Relaxed structures from a DFT study of Cl on As's site in free-standing monolayer arsenene (buckled honeycomb)

They can include metastable forms and reference structures, such as a clean host or a free molecule. Learned potentials proposed many of the starting structures, and made any amorphous part.

A slab (As161Cl, charge -2), relaxed in r2SCAN+rVV10:
162
Lattice="32.0565 0 0 -16.0283 27.7618 0 0 0 17" pbc="T T F"
As 17.809 0.023 7.046
As 1.782 15.383 7.044
As -3.577 18.491 7.05
As -0.005 18.483 6.997
As 3.57 18.483 7.004
As -1.791 21.584 6.985
As 1.782 21.581 6.966
As 5.354 21.583 6.997
As -3.573 24.686 7.012
As -0.002 24.683 6.982
As 3.565 24.682 6.987
As 7.135 24.684 7.024
As 10.695 0.026 7.081
As 14.256 0.024 7.051
As 21.362 0.022 7.055
As 24.923 0.024 7.088
As 28.482 0.048 7.131
As -0.051 0.114 7.071
As 3.611 0.116 7.066
As 7.136 0.051 7.123
As 0.003 12.277 7.107
As 3.561 12.278 7.112
As -5.362 15.41 7.147
As -1.789 15.387 7.069
As 5.353 15.387 7.082
As -7.147 18.512 7.138
As 7.14 18.491 7.068
As -8.936 21.623 7.142
As -5.364 21.595 7.05
As 8.926 21.594 7.07
As -7.148 24.698 7.072
As 10.709 24.696 7.087
As -14.249 24.769 7.149
As -10.736 24.757 7.149
As 8.953 3.103 7.165
As 12.491 3.115 7.162
As 16.035 3.117 7.156
As 19.583 3.117 7.155
As 23.128 3.114 7.16
As 26.666 3.101 7.165
As 7.122 6.139 7.229
As 28.498 6.137 7.224
As 10.693 6.183 7.241
As 24.926 6.182 7.233
As 1.782 9.14 7.181
As -1.786 9.199 7.17
As 5.35 9.201 7.177
As 8.915 9.241 7.236
As 26.705 9.24 7.223
As -3.576 12.307 7.157
As 7.139 12.308 7.172
As 24.917 12.337 7.236
As 8.925 15.41 7.167
As 23.132 15.435 7.238
As 10.708 18.512 7.16
As 14.266 18.538 7.246
As 21.35 18.538 7.231
As -12.48 21.649 7.213
As 12.496 21.622 7.16
As 16.039 21.648 7.22
As 14.296 24.755 7.16
As -1.775 3.111 7.26
As 5.338 3.113 7.257
As 0.043 5.998 7.276
As 3.521 6 7.276
As 14.253 6.194 7.257
As 17.808 6.198 7.259
As 21.365 6.194 7.251
As 12.477 9.267 7.29
As 16.032 9.278 7.318
As 19.585 9.278 7.312
As 23.141 9.266 7.277
As 10.702 12.338 7.254
As 14.258 12.355 7.315
As 17.808 12.361 7.334
As 21.359 12.354 7.303
As 12.485 15.435 7.257
As 16.035 15.446 7.31
As 19.581 15.446 7.302
As 17.808 18.54 7.271
As 1.781 2.011 7.906
As 1.78 19.531 8.347
As 0.004 22.614 8.335
As 3.556 22.614 8.341
As 16.035 1.008 8.448
As 19.583 1.009 8.449
As 1.78 13.349 8.45
As 0.007 16.444 8.395
As 3.553 16.444 8.402
As -3.543 16.453 8.45
As -1.77 19.537 8.369
As 5.329 19.537 8.383
As -5.325 19.552 8.441
As -7.11 22.648 8.45
As -3.55 22.624 8.374
As 7.11 22.625 8.389
As -5.331 25.706 8.413
As -1.774 25.696 8.373
As 1.78 25.692 8.363
As 5.334 25.697 8.38
As 8.892 25.707 8.425
As 5.349 1.013 8.519
As 8.951 1.027 8.497
As 12.49 1.011 8.46
As 23.128 1.013 8.463
As 26.667 1.028 8.502
As 30.27 1.013 8.526
As 0.006 10.239 8.51
As 3.555 10.239 8.514
As -3.537 10.263 8.55
As -1.763 13.349 8.47
As 5.323 13.348 8.482
As -5.323 13.374 8.548
As -7.104 16.477 8.541
As 7.103 16.453 8.468
As -8.888 19.581 8.535
As 8.886 19.552 8.462
As 10.671 22.649 8.468
As -10.677 22.689 8.538
As -8.897 25.746 8.47
As 12.459 25.746 8.482
As -12.499 25.876 8.49
As 16.061 25.875 8.496
As 7.168 4.077 8.582
As 10.713 4.095 8.562
As 14.265 4.095 8.565
As 17.809 4.095 8.561
As 21.354 4.096 8.561
As 24.905 4.096 8.558
As 28.45 4.078 8.581
As -1.74 7.132 8.569
As 1.781 7.118 8.617
As 5.302 7.132 8.573
As 8.89 7.185 8.605
As 12.462 7.195 8.636
As 19.592 7.197 8.647
As 23.157 7.196 8.626
As 26.729 7.186 8.596
As 7.099 10.263 8.562
As 10.669 10.285 8.631
As 24.95 10.286 8.616
As 8.884 13.373 8.567
As 12.453 13.39 8.647
As 23.166 13.391 8.629
As 10.666 16.477 8.562
As 14.239 16.496 8.642
As 21.382 16.496 8.627
As 12.451 19.581 8.555
As 16.029 19.604 8.616
As 19.592 19.604 8.608
As 14.24 22.689 8.551
As 17.81 22.734 8.563
As 16.028 7.196 8.651
As 14.241 10.295 8.682
As 17.81 10.297 8.696
As 21.379 10.296 8.671
As 16.024 13.397 8.694
As 19.597 13.397 8.687
As 17.811 16.499 8.667
As -0.093 4.04 8.754
As 3.658 4.042 8.751
Cl 1.784 1.391 10.034
